Relaxed structures: BeRu on amorphous HfO2

The learned potential PET-MAD made the oxide and the electrode by melting and quenching. DFT then relaxed the atoms toward forces of 0.1 eV/Å.

A periodic stack of oxide and electrode (Be56Hf42O84Ru56), relaxed in r2SCAN:
238
Lattice="10.5 0 0 0 10.5 0 0 0 26.6381" pbc="T T T"
Hf 1.222 1.255 0.193
O 7.957 5.132 0.516
Hf 10.481 8.394 0.522
Hf 7.85 1.106 0.717
O 9.779 1.942 0.677
O 5.886 2.011 0.959
O 1.378 9.896 1.034
O 0.069 4.513 1.233
O 9.155 9.764 1.308
O 1.581 7.456 1.437
O 6.991 7.273 1.695
O 2.524 5.127 1.794
O 4.109 9.358 1.81
O 6.779 10.154 1.894
O 5.764 4.545 1.952
O 9.661 7.203 2.01
O 1.427 2.118 2.056
O 7.923 2.838 2.194
Hf 7.535 5.388 2.522
Hf 9.981 3.008 2.56
Hf 0.874 5.857 2.668
Hf 2.34 8.913 2.708
Hf 8.204 8.59 2.758
O 4.18 1.292 2.985
Hf 5.726 2.766 2.966
Hf 5.378 10.131 3.343
O 9.361 4.848 3.444
O 1.62 0.037 3.701
Hf 2.463 2.195 3.76
O 1.18 3.896 3.887
O 7.806 6.748 4.038
O 1.457 7.434 3.959
O 9.432 1.838 4.136
O 6.449 1.309 4.199
O 4.191 3.378 4.348
O 3.966 8.881 4.333
O 9.635 9.008 4.346
O 6.908 9.144 4.3
O 7.025 4.13 4.46
Hf 0.001 0.301 4.902
Hf 8.59 5.493 5.335
O 1.351 1.891 5.481
Hf 7.719 2.172 5.514
O 0.115 5.662 5.623
O 4.999 6.133 5.727
Hf 0.46 7.698 5.735
O 8.502 0.388 6.098
Hf 4.766 4.224 6.111
Hf 4.231 7.879 6.063
O 9.153 3.592 6.186
Hf 0.834 3.758 6.16
Hf 7.688 9.051 6.194
O 8.856 7.36 6.398
O 0.686 9.669 6.36
O 2.773 4.175 6.509
O 2.304 7.463 6.502
O 6.153 2.807 6.608
O 5.811 8.899 6.721
Be 9.124 3.545 7.774
Be 0.634 9.635 7.859
Be 2.746 4.099 8.07
Ru 6.965 2.974 8.53
Ru 1.886 7.579 8.541
Ru 9.38 7.86 8.517
Be 3.755 6.029 8.81
Be 0.166 5.904 8.947
Be 9.181 10.361 8.982
Be 4.74 1.661 9.069
Ru 0.484 3.486 9.084
Ru 2.703 9.806 9.179
Ru 0.922 1.05 9.325
Be 5.18 7.516 9.302
Be 7.21 8.568 9.324
Ru 4.741 4.022 9.377
Ru 7.064 0.791 9.533
Be 9.048 2.117 9.525
Ru 5.077 9.754 9.642
Be 2.884 2.769 9.804
Be 8.692 4.33 9.764
Ru 6.689 5.659 9.827
Be 0.244 9.094 9.804
Ru 2.201 5.221 10.095
Be 8.591 6.894 10.401
Ru 3.141 7.71 10.722
Be 0.013 4.944 10.852
Be 4.48 5.936 10.875
Ru 8.719 9.206 10.93
Be 2.613 0.984 11.032
Ru 6.831 3.384 11.102
Ru 0.387 7.198 11.128
Be 1.682 9.578 11.231
Ru 4.729 1.815 11.308
Ru 6.18 7.722 11.311
Ru 10.475 0.702 11.423
Be 6.337 10.002 11.489
Be 3.832 3.97 11.563
Ru 1.658 2.996 11.737
Ru 9.576 3.062 11.705
Ru 7.977 1.069 11.774
Ru 4.039 9.805 12.014
Ru 8.364 5.375 12.192
Be 8.892 7.581 12.537
Ru 2.437 5.774 12.593
Ru 5.629 5.203 12.697
Be 0.291 4.715 12.913
Be 4.28 7.21 12.938
Ru 2.064 8.334 12.99
Be 7.656 9.268 13.031
Ru 1.771 0.508 13.236
Be 6.833 7.07 13.219
Be 5.463 2.879 13.257
Ru 10.131 9.392 13.33
Be 3.973 1.139 13.446
Be 5.59 8.847 13.412
Ru 6.213 0.653 13.539
Ru 7.752 3.03 13.537
Be 9.349 1.254 13.742
Ru 3.285 3.308 13.856
Ru 0.206 6.819 13.88
Ru 0.656 2.719 14.12
Be 7.313 5.462 14.377
Be 3.839 5.439 14.488
Ru 3.781 9.554 14.721
Be 1.586 4.871 14.757
Ru 9.538 4.894 14.905
Ru 8.15 7.762 14.867
Be 8.521 10.053 14.85
Ru 5.457 7.081 15.044
Be 1.534 9.452 15.079
Be 4.922 1.79 15.245
Ru 2.543 7.223 15.247
Ru 5.546 4.164 15.348
Be 9.357 2.628 15.509
Be 7.666 3.772 15.535
Ru 6.264 9.577 15.535
Ru 2.511 1.403 15.608
Be 10.123 8.585 15.569
Ru 0.025 0.587 15.672
Ru 7.479 1.393 15.773
Be 0.533 6.349 16.25
Ru 3.501 3.504 16.582
Be 4.275 5.999 16.639
Be 4.303 0.204 16.713
Ru 0.68 3.443 16.702
Ru 7.345 5.696 16.699
Be 2.236 5.244 16.788
Be 9.088 7.175 16.961
Ru 8.462 9.749 17.129
Be 9.493 5.003 17.228
Ru 4.393 8.429 17.315
Be 9.347 1.491 17.399
Ru 5.621 1.983 17.458
Be 2.399 7.131 17.465
Ru 6.761 7.827 17.456
Ru 2.153 10.086 17.513
Be 1.08 1.486 17.595
Ru 7.945 3.268 17.586
Ru 0.415 8.307 17.689
Be 6.162 10.165 17.725
Ru 5.542 4.467 17.99
Be 3.295 1.699 18.083
Ru 0.793 5.628 18.545
Be 2.121 3.547 18.572
Be 7.635 1.037 18.696
Ru 3.488 5.528 18.688
Be 10.235 10.242 18.709
Be 9.852 3.524 18.834
Be 8.687 8.409 18.824
Be 4.177 10.218 18.809
Be 2.559 8.439 19.033
O 2.772 2.276 19.565
O 6.57 5.135 19.793
Hf 6.747 7.121 20.243
Hf 1.861 0.459 20.32
O 7.535 1.167 20.319
Hf 7.415 3.423 20.288
O 9.491 3.474 20.394
O 10.402 6.163 20.41
O 8.666 8.312 20.377
O 10.362 10.293 20.368
O 3.987 10.468 20.43
Hf 0.266 8.056 20.51
O 4.795 7 20.643
O 2.274 8.668 20.559
O 5.381 2.776 20.713
O 6.272 9.284 20.991
Hf 0.57 4.459 21.111
Hf 5.669 0.826 21.267
O 2.708 4.874 21.264
Hf 3.49 3.029 21.435
Hf 4.201 8.568 21.516
Hf 8.436 10.077 21.546
O 1.372 2.447 21.581
O 7.572 6.313 21.885
O 1.759 0.072 22.427
O 7.511 3.53 22.436
O 4.254 1.514 22.639
O 0.339 8.099 22.65
O 9.382 1.038 22.677
O 6.903 0.611 22.861
O 0.663 5.409 22.941
O 2.988 7.629 23.015
Hf 2.712 5.52 23.238
O 4.809 5.753 23.225
O 8.381 8.993 23.155
O 5.08 8.951 23.303
Hf 0.571 1.66 23.351
Hf 6.816 5.342 23.351
O 2.973 3.486 23.507
Hf 1.726 9.127 23.884
Hf 7.85 2.155 24
Hf 9.973 6.844 24.198
O 9.742 2.922 24.274
O 6.717 7.307 24.278
Hf 6.83 9.495 24.31
O 5.951 3.226 24.468
O 8.467 5.393 24.605
Hf 4.216 2.21 24.67
Hf 4.614 7.339 24.664
O 0.915 0.389 24.881
O 5.345 0.535 25.067
O 2.998 6.062 25.186
O 0.709 8.123 25.222
O 3.281 8.916 25.323
O 7.914 0.427 25.416
O 0.362 5.617 25.582
O 5.648 5.76 25.849
O 8.907 7.824 25.81
O 1.219 3.12 25.916
O 7.814 2.902 25.981
Hf 9.642 4.052 26.041
O 5.814 8.605 26.061
O 3.165 1.159 26.206
O 4 3.651 26.21
Hf 7.235 6.921 26.348
Hf 4.346 10.045 26.523
Hf 6.045 3.889 26.604
Hf 2.263 4.745 26.553

A periodic stack of oxide and electrode (Be56Hf42O84Ru56), relaxed in r2SCAN:
238
Lattice="10.5 0 0 0 10.5 0 0 0 26.5472" pbc="T T T"
O 7.064 0.993 0.022
O 6.483 5.057 0.04
O 9.891 0.462 0.129
O 3.946 3.938 0.146
Hf 2.978 2.13 0.253
O 1.721 6.251 0.267
O 8.69 3.579 0.584
Hf 6.753 2.998 0.707
Hf 5.485 0.013 0.842
O 4.395 8.791 0.939
O 10.005 5.659 1.144
Hf 5.996 7.121 1.07
O 9.674 8.498 1.213
O 1.779 8.726 1.218
O 7.041 9.11 1.227
O 4.148 6.313 1.266
O 4.972 1.975 1.47
O 2.55 0.678 1.72
Hf 0.086 3.803 1.712
Hf 0.318 10.213 1.727
O 2.219 3.278 1.997
O 7.744 6.363 2.009
Hf 0.667 7.076 2.031
Hf 3.965 4.51 2.187
O 5.963 4.268 2.322
O 0.112 1.79 2.383
O 7.347 2.069 2.591
O 9.032 10.34 2.808
Hf 8.154 8.418 2.895
O 5.254 10.363 2.864
Hf 3.274 9.358 2.983
O 5.94 7.633 3.094
O 0.845 5.214 3.199
O 2.261 7.563 3.342
Hf 2.114 1.76 3.522
O 9.148 3.807 3.566
O 1.296 10.12 3.627
Hf 5.672 1.71 3.657
Hf 7.412 4.887 3.669
O 10.024 7.901 3.651
Hf 8.994 1.565 3.839
O 3.926 2.908 3.793
O 3.803 5.443 3.897
O 3.506 0.522 4.383
O 0.706 2.536 4.74
O 7.519 9.101 4.68
O 6.192 3.758 4.843
O 7.509 6.399 4.931
O 3.934 8.524 4.908
O 7.224 1.242 4.995
Hf 0.37 4.454 5.049
Hf 2.831 6.755 5.098
Hf 5.93 7.911 5.087
Hf 0.267 9.041 5.308
O 9.636 0.328 5.388
Hf 4.336 4.055 5.559
O 2.302 4.681 5.686
O 0.913 7.046 5.788
O 4.747 6.199 5.947
O 9.23 4.804 6.161
O 3.968 2.159 6.322
O 1.897 9.792 6.294
Hf 3.765 0.084 6.44
O 5.707 9.792 6.399
Hf 7.924 10.365 6.432
O 9.189 8.582 6.601
Hf 8.515 6.601 7.007
O 6.698 7.61 7.034
Be 4.947 5.948 7.402
Be 9.339 3.927 7.497
Ru 1.846 4.515 7.744
Be 6.023 8.928 7.733
Be 3.486 2.468 7.791
Be 1.54 10.043 7.834
Ru 1.104 6.753 7.948
Ru 0.575 1.944 7.993
Ru 10.115 8.987 8.537
Ru 7.727 2.197 8.575
Be 6.43 4.344 8.661
Be 3.414 6.854 8.732
Be 5.609 0.493 8.881
Ru 4.13 4.633 8.904
Be 9.269 0.639 8.981
Ru 6.104 6.893 9.019
Ru 3.234 0.628 9.131
Be 0.19 4.821 9.174
Ru 8.451 5.18 9.264
Be 9.701 2.94 9.469
Ru 7.313 9.735 9.502
Ru 1.963 8.424 9.624
Ru 4.534 8.864 9.556
Ru 5.079 2.522 9.684
Be 8.244 7.587 9.823
Ru 1.891 2.965 9.854
Ru 0.841 0.401 10.251
Ru 10.336 6.911 10.301
Ru 2.073 5.586 10.364
Be 6.953 1.28 10.521
Be 7.625 3.419 10.501
Be 9.379 9.627 10.542
Be 4.185 6.652 10.8
Ru 6.145 5.249 10.97
Ru 9.025 1.594 11.248
Be 2.749 9.923 11.214
Be 3.961 4.338 11.262
Ru 5.226 0.122 11.359
Ru 10.243 4.197 11.386
Ru 6.323 7.937 11.37
Be 8.531 5.777 11.48
Be 0.647 8.822 11.527
Ru 3.085 1.682 11.773
Be 4.277 8.64 11.883
Ru 5.591 2.751 12.005
Be 1.93 3.92 12.025
Be 7.47 9.88 11.967
Be 0.737 2.06 12.092
Ru 9.008 8.038 12.202
Be 9.552 10.289 12.529
Be 2.877 5.712 12.622
Be 1.342 0 12.766
Ru 7.641 3.927 12.782
Ru 0.518 6.342 12.806
Be 7.039 6.178 12.932
Ru 2.369 8.116 12.914
Be 9.492 2.845 13.124
Ru 7.356 1.277 13.24
Be 5.519 4.741 13.208
Ru 4.795 6.865 13.236
Be 3.369 10.196 13.234
Be 7.19 8.067 13.479
Be 4.812 1.333 13.632
Ru 3.627 3.553 13.622
Be 9.478 4.938 13.556
Ru 5.587 9.498 13.742
Be 2.251 1.59 14.018
Be 10.431 9.019 13.994
Ru 0.92 3.723 14.084
Ru 10.274 1.107 14.175
Ru 8.982 6.995 14.526
Ru 8.17 9.64 14.678
Ru 6.097 3.064 14.822
Be 7.46 5.154 14.777
Ru 2.381 5.614 14.943
Be 1.217 7.533 14.851
Ru 3.78 8.135 15.13
Be 6.263 0.774 15.226
Ru 1.785 9.882 15.185
Be 4.068 10.412 15.207
Ru 8.995 3.483 15.342
Be 8.336 1.337 15.408
Ru 6.369 7.226 15.396
Ru 4.837 5.254 15.456
Be 10.491 5.598 15.519
Be 10.033 10.284 15.929
Be 1.241 1.692 16.009
Ru 3.057 3.207 16.055
Be 8.047 8.184 16.426
Ru 10.252 8.122 16.48
Be 7.037 4.183 16.554
Ru 5.829 9.558 16.565
Ru 4.472 1.374 16.801
Ru 0.758 3.968 16.901
Ru 8.475 5.895 17.035
Ru 2.232 7.493 17.002
Be 3.35 9.647 17.125
Be 8.169 10.29 17.072
Ru 9.822 1.634 17.246
Ru 7.05 1.927 17.169
Be 5.14 3.529 17.246
Be 4.63 7.715 17.314
Ru 3.325 5.411 17.436
Ru 0.993 10.194 17.611
Be 9.042 3.788 17.674
Ru 5.797 5.764 17.785
Be 0.144 6.035 18.025
Be 2.831 1.091 18.224
Ru 6.887 7.915 18.187
Be 6.958 3.907 18.552
Be 0.593 8.119 18.641
Be 5.536 10.434 18.689
Hf 0.882 2.735 19.508
O 0.365 6.84 19.451
O 2.467 1.427 19.689
O 7.444 3.973 19.963
Hf 8.065 6.058 19.996
O 7.643 8.096 20.071
O 5.465 10.413 20.25
O 1.732 4.202 20.623
O 9.997 2.319 20.789
Hf 3.907 1.005 21.147
O 4.527 2.981 21.118
Hf 1.085 6.091 21.238
O 6.665 5.921 21.387
O 9.506 5.719 21.488
Hf 7.052 9.408 21.47
O 9.068 10.096 21.499
Hf 6.242 4.033 21.595
O 3.048 6.245 21.728
O 3.064 9.821 22.139
Hf 9.065 1.511 22.338
O 7.1 0.782 22.395
Hf 3.005 3.917 22.384
O 1.043 7.856 22.373
O 2.549 1.95 22.496
O 7.812 3.324 22.6
O 5.35 8.23 22.716
Hf 3.292 7.893 22.876
O 8.06 8.251 22.858
O 1.043 4.963 23.039
Hf 10.04 9.043 22.99
O 4.899 4.641 23.079
O 4.785 0.966 23.179
Hf 9.185 4.749 23.234
O 0.28 0.411 23.398
O 10.01 2.964 23.708
Hf 3.029 0.413 23.97
O 7.547 5.635 24.193
Hf 6.672 7.541 24.151
Hf 6.428 1.049 24.395
O 8.527 0.922 24.481
O 2.986 3.776 24.464
O 2.795 6.499 24.512
O 2.999 8.992 24.681
O 9.711 8.765 24.886
O 9.957 5.439 25.014
O 6.602 9.534 24.982
Hf 10.418 1.618 25.101
Hf 4.972 4.684 25.081
Hf 1.47 5.041 25.092
O 6.116 2.97 25.184
O 1.845 1.128 25.443
O 5.1 6.894 25.451
O 4.334 0.819 25.758
O 7.647 7.463 26.066
Hf 8.418 9.56 26.143
O 0.891 3.304 26.338
Hf 3.121 7.612 26.284
Hf 8.465 5.633 26.387

A periodic stack of oxide and electrode (Be56Hf42O84Ru56), relaxed in r2SCAN:
238
Lattice="10.5 0 0 0 10.5 0 0 0 26.1773" pbc="T T T"
Hf 1.17 0.453 0.108
O 5.611 4.197 0.143
O 9.511 7.901 0.126
O 7.331 9.47 0.158
O 9.582 0.824 0.372
O 8.104 5.769 0.569
Hf 4.478 5.914 0.554
O 3.025 7.452 0.704
Hf 7.993 3.844 0.772
Hf 0.87 7.422 0.958
O 5.487 1.638 1.141
Hf 7.633 7.703 1.08
Hf 3.871 3.049 1.245
O 9.911 3.388 1.463
O 5.624 7.407 1.495
O 2.588 10.063 1.536
O 1.921 3.547 1.924
Hf 4.201 8.937 1.898
O 0.904 1.06 2.104
Hf 9.444 1.431 2.34
O 4.332 4.879 2.277
O 7.636 2.792 2.466
O 0.658 6.007 2.511
O 0.464 8.535 2.652
O 7.822 0.316 2.913
O 8.172 7.994 2.947
O 5.104 10.284 3.001
Hf 6.098 1.561 3.15
O 4.208 2.479 3.173
O 7.29 5.335 3.243
Hf 1.592 10.081 3.358
Hf 0.917 4.117 3.585
O 3.255 8.655 3.663
O 9.696 2.71 3.987
Hf 10.258 7.139 4.103
O 10.174 0.156 4.161
Hf 4.45 4.283 4.201
Hf 8.135 4.003 4.517
O 9.864 5.189 4.533
Hf 6.876 6.774 4.533
O 2.54 4.964 4.552
Hf 7.957 9.625 4.553
O 6.244 3.123 4.679
O 4.873 6.168 4.831
O 6.2 8.646 4.774
O 2.648 0.379 4.917
Hf 4.474 9.844 5.015
O 6.266 0.619 5.078
O 1.279 2.709 5.261
O 1.263 7.45 5.261
O 8.668 7.765 5.268
Hf 10.038 1.543 5.741
Hf 3.005 6.65 5.822
O 7.272 5.366 5.89
O 4.08 3.147 5.973
O 8.696 10.497 6.208
O 8.502 2.815 6.334
O 4.006 8.363 6.275
Hf 2.559 1.825 6.567
Hf 5.914 2.006 6.646
O 4.334 0.599 6.819
Be 6.417 5.354 7.192
O 0.764 1.109 7.293
Be 4.12 3.99 7.301
Be 4.623 7.929 7.606
Be 8.145 10.277 7.598
Be 8.093 2.923 7.883
Be 1.883 4.699 8.063
Be 8.383 7.05 8.136
Be 4.471 0.139 8.384
Ru 3.885 5.91 8.476
Be 1.58 6.743 8.455
Be 10.283 8.057 8.596
Ru 5.95 3.867 8.8
Be 7.916 5.078 8.767
Ru 10.213 5.55 8.778
Be 1.148 1.174 8.863
Ru 1.974 8.947 8.912
Be 6.308 9.321 8.874
Ru 6.937 1.113 8.966
Ru 2.986 3.052 9.122
Ru 6.318 6.786 9.13
Be 0.596 3.515 9.342
Be 9.091 0.806 9.379
Ru 8.365 8.916 9.454
Be 4.888 1.959 9.577
Ru 4.367 8.622 9.687
Ru 8.388 3.445 10.21
Be 2.693 7.306 10.165
Ru 3.01 0.645 10.27
Ru 0.238 10.067 10.34
Be 4.333 4.326 10.421
Ru 2.126 5.199 10.496
Ru 8.513 6.301 10.611
Ru 0.482 7.341 10.676
Be 6.533 2.239 10.933
Be 4.452 6.482 10.914
Ru 5.453 0.082 10.985
Be 10.319 4.761 10.983
Ru 10.199 1.988 11.078
Be 2.333 9.145 11.218
Ru 8.021 0.175 11.38
Ru 1.78 2.97 11.448
Ru 6.292 5.181 11.372
Ru 6.583 8.053 11.393
Be 9.16 8.531 11.558
Ru 4.341 2.369 11.867
Be 4.376 8.492 11.966
Be 1.465 0.657 12.085
Be 8.402 2.191 12.525
Be 3.564 4.753 12.465
Ru 2.583 7.187 12.53
Be 6.672 3.388 12.63
Ru 8.668 4.704 12.681
Be 9.935 6.84 12.731
Ru 1.032 5.025 12.926
Be 7.799 6.943 12.908
Ru 0.732 9.086 12.868
Ru 3.484 10.367 12.994
Be 9.802 0.536 13.08
Be 4.988 6.409 13.073
Be 5.908 9.446 13.116
Ru 6.317 1.194 13.284
Ru 8.357 9.253 13.489
Be 6.72 5.335 13.658
Ru 10.299 2.769 13.843
Ru 2.505 2.973 13.829
Ru 5.088 3.87 14.141
Be 4.165 8.071 14.105
Be 4.322 1.627 14.236
Be 1.317 0.595 14.268
Be 9.786 5.171 14.523
Ru 7.726 3.007 14.649
Ru 0.811 7.035 14.597
Ru 3.171 5.716 14.75
Be 8.993 7.264 14.806
Ru 6.471 7.763 14.781
Be 10.295 9.448 14.87
Be 6.874 10.18 14.959
Ru 2.318 9.018 15.096
Be 4.758 9.908 15.136
Be 1.238 4.703 15.35
Be 5.346 5.794 15.384
Ru 8.716 0.948 15.51
Ru 7.67 5.269 15.636
Be 8.449 9.147 15.803
Ru 5.857 1.56 15.981
Ru 1.158 2.393 15.979
Be 9.631 3.547 16.035
Ru 3.162 0.862 16.057
Ru 3.607 3.404 16.214
Ru 4.242 7.692 16.383
Ru 0.713 0.127 16.582
Be 5.903 3.999 16.619
Ru 10.002 5.82 16.756
Ru 1.908 6.87 16.789
Be 8.122 7.289 16.769
Ru 10.188 8.276 16.983
Ru 6.594 9.211 17.067
Ru 7.854 2.919 17.276
Be 4.706 10.318 17.341
Ru 3.859 5.407 17.501
Ru 6.167 6.568 17.509
Be 9.943 1.934 17.582
Ru 1.172 4.2 17.629
Ru 2.652 9.282 17.612
Be 7.015 0.837 17.75
Be 4.625 2.25 17.905
Be 7.943 5.336 17.979
Ru 9.031 10.308 18.088
Ru 9.562 4.054 18.737
Be 5.003 8.378 18.728
Be 7.633 7.955 18.755
O 2.202 7.859 19.152
Be 8.494 1.825 19.252
O 4.399 2.225 19.432
O 1.92 0.332 19.523
O 3.729 5.393 19.621
Hf 1.777 5.947 19.735
Hf 0.775 9.153 19.817
O 1.47 3.66 20.04
Hf 5.539 5.922 20.173
O 8.055 8.145 20.181
Hf 2.554 1.962 20.308
O 4.844 8.1 20.257
O 0.214 7.161 20.55
O 6.28 4.043 20.609
O 7.9 1.726 20.656
O 9.431 4.404 20.698
Hf 8.131 10.116 20.665
Hf 5.831 1.984 20.932
O 6.072 10.437 20.96
Hf 4.259 9.544 21.535
O 9.973 9.453 21.542
O 7.234 6.217 21.621
O 2.19 9.28 21.593
Hf 9.096 7.257 21.721
O 3.963 1.222 21.778
O 1.872 5.466 21.785
Hf 7.843 4.168 22.011
Hf 0.498 3.898 22.062
O 1.614 2.16 22.169
O 4.64 6.115 22.21
O 6.576 2.63 22.713
O 7.618 8.548 22.737
O 9.35 2.813 22.831
O 9.443 5.462 22.909
Hf 0.942 9.165 23.204
Hf 6.161 7.039 23.283
O 4.799 8.793 23.272
Hf 3.011 5.615 23.399
O 3.988 3.738 23.526
O 2.207 7.508 23.702
O 9.935 7.772 23.66
O 6.933 4.99 23.813
Hf 2.799 2.017 23.885
O 1.52 4.147 23.952
O 2.486 10.423 24.113
O 10.105 10.407 24.138
O 7.582 0.398 24.214
Hf 5.766 3.423 24.366
Hf 9.152 1.804 24.536
O 4.817 1.552 24.555
Hf 8.482 9.134 24.559
O 4.561 6.696 24.782
Hf 9.228 6.024 24.908
O 7.456 7.294 24.901
Hf 3.402 8.589 24.949
O 0.691 2.041 24.972
O 9.358 3.947 25.298
O 7.349 2.433 25.558
Hf 6.111 0.557 25.73
O 1.355 8.97 25.708
O 0.527 5.843 25.884
O 2.694 2.023 26.079
Hf 1.017 3.846 26.131
O 3.001 4.687 26.101
O 4.68 9.626 26.108

A periodic stack of oxide and electrode (Be56Hf42O84Ru56), relaxed in r2SCAN:
238
Lattice="10.5 0 0 0 10.5 0 0 0 26.1953" pbc="T T T"
Hf 5.734 1.601 0.064
Hf 3.401 9.289 0.071
Hf 8.363 9.522 0.064
Hf 5.558 6.688 0.301
O 9.921 8.181 0.357
O 2.3 0.543 0.679
O 1.494 5.82 0.842
O 6.957 8.384 1.046
O 7.074 5.58 1.135
O 4.749 0.014 1.172
O 7.268 0.586 1.19
O 9.487 4.859 1.365
O 4.08 5.464 1.378
O 1.895 8.453 1.38
O 2.431 3.33 1.502
O 4.386 7.984 1.476
O 10.421 2.32 1.563
O 4.878 2.532 1.707
O 9.676 10.259 1.678
Hf 0.637 4.152 2.24
Hf 2.835 6.936 2.354
Hf 0.083 8.599 2.388
Hf 3.345 1.017 2.476
Hf 6.156 9.547 2.523
Hf 8.72 1.39 2.606
O 7.844 3.145 2.783
Hf 4.158 4.036 2.894
Hf 7.967 5.109 2.916
O 9.239 7.116 2.983
O 1.744 0.082 3.247
O 2.209 5.025 3.357
O 5.87 4.996 3.363
O 4.602 10.405 3.641
O 1.326 7.404 3.707
O 7.595 10.496 3.702
O 3.476 2.442 3.986
O 10.123 4.147 4.024
O 6.024 8.252 4.07
O 3.779 6.956 4.163
O 9.669 1.396 4.408
O 10.035 9.22 4.409
O 7.715 6.048 4.782
Hf 5.622 6.14 5.041
Hf 9.209 7.4 5.007
Hf 1.244 10.325 5.144
O 3.923 4.757 5.215
Hf 2.121 6.1 5.174
Hf 4.937 9.484 5.434
O 1.441 1.831 5.552
Hf 8.406 0.079 5.661
Hf 10.264 2.934 5.68
O 2.969 9.64 5.761
Hf 3.017 3.069 5.895
O 0.265 6.677 6.026
O 6.31 0.405 6.059
O 1.416 4.323 6.112
O 8.112 8.602 6.23
O 6.29 4.406 6.288
O 8.4 2.146 6.418
O 5.091 7.646 6.361
O 10.335 0.029 6.64
O 4.324 2.053 6.962
Hf 6.344 2.479 6.954
Be 0.2 6.377 7.548
Be 6.595 5.031 7.674
Be 5.201 7.494 7.837
Be 8.033 8.324 7.806
Be 8.745 1.937 8.006
Be 0.19 0.293 8.136
Ru 1.999 4.795 8.352
Be 3.924 2.326 8.475
Be 2.534 7.151 8.483
Be 10.088 8.684 8.74
Be 6.203 9.425 8.969
Ru 0.205 2.533 9.129
Ru 8.18 3.863 9.112
Be 4.171 5.749 9.071
Ru 8.914 6.588 9.132
Be 10.354 4.859 9.211
Ru 8.39 10.4 9.155
Be 4.036 10.361 9.349
Be 6.728 1.588 9.412
Ru 5.534 3.783 9.412
Ru 6.455 6.455 9.368
Be 0.648 6.976 9.519
Ru 1.797 9.18 9.677
Ru 2.221 1.324 9.767
Ru 4.324 8.167 9.784
Be 3.393 3.907 10.181
Be 8.924 1.83 10.345
Be 7.645 8.512 10.264
Be 0.033 0.148 10.538
Be 4.596 1.834 10.514
Be 1.322 4.131 10.654
Ru 2.507 6.393 10.656
Be 6.947 4.599 10.901
Ru 9.817 8.42 10.91
Ru 6.007 10.3 11.001
Be 0.693 2.153 11.414
Ru 9.437 3.85 11.361
Ru 4.872 5.89 11.446
Be 5.941 7.861 11.399
Be 8.39 10.444 11.411
Ru 6.99 2.315 11.504
Ru 8.056 6.45 11.623
Ru 3.474 10.337 11.625
Ru 0.261 6.029 11.748
Be 5.024 3.556 11.796
Be 3.855 7.99 12.063
Ru 2.92 2.459 12.151
Be 2.722 4.746 12.192
Ru 1.575 8.609 12.15
Ru 9.486 1.52 12.732
Ru 7.567 8.679 12.739
Be 10.083 9.766 12.697
Be 4.965 1.394 12.787
Ru 6.697 4.763 13.083
Be 5.296 9.494 13.102
Ru 1.487 0.52 13.189
Be 9.083 5.152 13.24
Be 9.651 7.608 13.151
Ru 0.885 3.673 13.263
Be 8.073 3.074 13.371
Ru 7.148 0.605 13.496
Ru 2.422 6.64 13.543
Ru 4.228 4.499 13.829
Ru 5.318 7.196 13.76
Ru 3.211 9.042 14.157
Be 0.89 8.448 14.335
Ru 0.225 5.896 14.53
Ru 5.94 2.708 14.62
Ru 7.85 6.745 14.636
Be 0.244 1.667 14.747
Ru 9.168 10.006 14.742
Ru 3.16 2.234 14.816
Be 6.699 9.017 14.817
Be 5.216 0.488 14.898
Be 8.579 1.969 15.159
Be 2.346 4.717 15.19
Be 6.031 5.243 15.182
Ru 8.306 4.327 15.292
Be 9.636 7.84 15.378
Ru 1.255 10.293 15.693
Ru 0.319 3.632 15.888
Ru 3.678 6.854 15.866
Be 3.486 0.318 16.006
Be 5.972 7.146 16.085
Ru 7.221 0.439 16.297
Ru 4.514 4.223 16.518
Ru 5.066 9.195 16.475
Be 6.773 3.156 16.639
Ru 1.136 7.606 16.596
Be 2.854 8.99 16.626
Be 2.487 3.171 16.707
Ru 9.543 6.009 16.799
Ru 7.786 8.439 16.772
Be 9.915 9.345 16.758
Ru 9.807 1.126 16.928
Ru 5.022 1.665 17.164
Ru 7.035 5.533 17.37
Ru 2.047 1.214 17.523
Ru 2.118 5.292 17.505
Ru 8.934 3.514 17.615
Be 6.071 7.681 18.213
Be 2.912 7.468 18.259
Ru 7.568 1.74 18.427
Ru 0.879 3.433 18.377
Ru 4.542 5.828 18.359
Be 3.954 0.166 18.476
Be 0.457 6.458 18.538
Ru 6.337 9.981 18.542
Be 8.662 10.103 18.495
Be 3.619 3.193 18.55
Be 6.163 3.783 18.706
Be 8.739 5.383 18.87
Hf 0.847 9.097 18.91
O 1.207 0.51 19.305
O 2.739 8.451 19.509
O 0.314 7.308 19.816
O 6.336 8.179 19.852
O 9.372 9.724 19.911
O 3.804 0.267 20.063
O 3.646 3.031 20.123
Hf 6.378 6.021 20.208
O 0.523 2.688 20.3
O 6.205 3.872 20.351
O 8.581 5.485 20.376
Hf 5.524 1.569 20.563
O 7.762 1.941 20.592
O 4.368 6.593 20.649
Hf 4.417 8.784 20.646
Hf 9.75 1.162 20.717
Hf 2.258 1.563 20.76
Hf 3.183 4.94 20.819
Hf 7.654 9.348 21.161
Hf 10.304 6.491 21.53
Hf 7.987 3.812 21.576
O 0.961 0.098 21.709
O 1.369 5.196 21.696
O 8.691 7.717 21.816
O 5.922 10.363 21.755
O 4.055 1.546 22.178
O 6.739 5.431 22.321
O 8.577 0.202 22.41
O 9.517 2.559 22.403
O 4.087 4.494 22.505
O 6.297 8.051 22.491
O 3.526 9.037 22.459
O 1.815 2.62 22.556
O 9.359 5.09 22.721
O 6.909 2.951 23.109
O 0.475 7.646 23.122
Hf 1.669 9.3 23.112
Hf 0.519 3.875 23.38
Hf 7.836 6.873 23.471
Hf 5.506 4.409 23.805
Hf 5.739 9.476 23.829
Hf 3.162 1.742 23.901
Hf 8.371 1.658 23.96
O 1.629 0.408 24.326
O 1.489 5.287 24.557
O 7.637 8.562 24.576
O 4.29 0.244 24.835
O 6.844 0.47 24.756
O 9.633 3.218 24.874
O 6.798 5.702 24.855
O 4.439 2.944 25.017
O 9.291 6.202 24.954
O 2.085 8.366 24.969
O 1.742 2.87 25.128
O 4.353 5.555 25.145
O 4.946 8.256 25.213
O 9.512 0.523 25.276
Hf 0.632 6.989 25.387
O 7.159 2.966 25.751
Hf 8.35 4.639 25.922
Hf 2.828 4.505 25.967
Hf 0.672 1.396 26.083
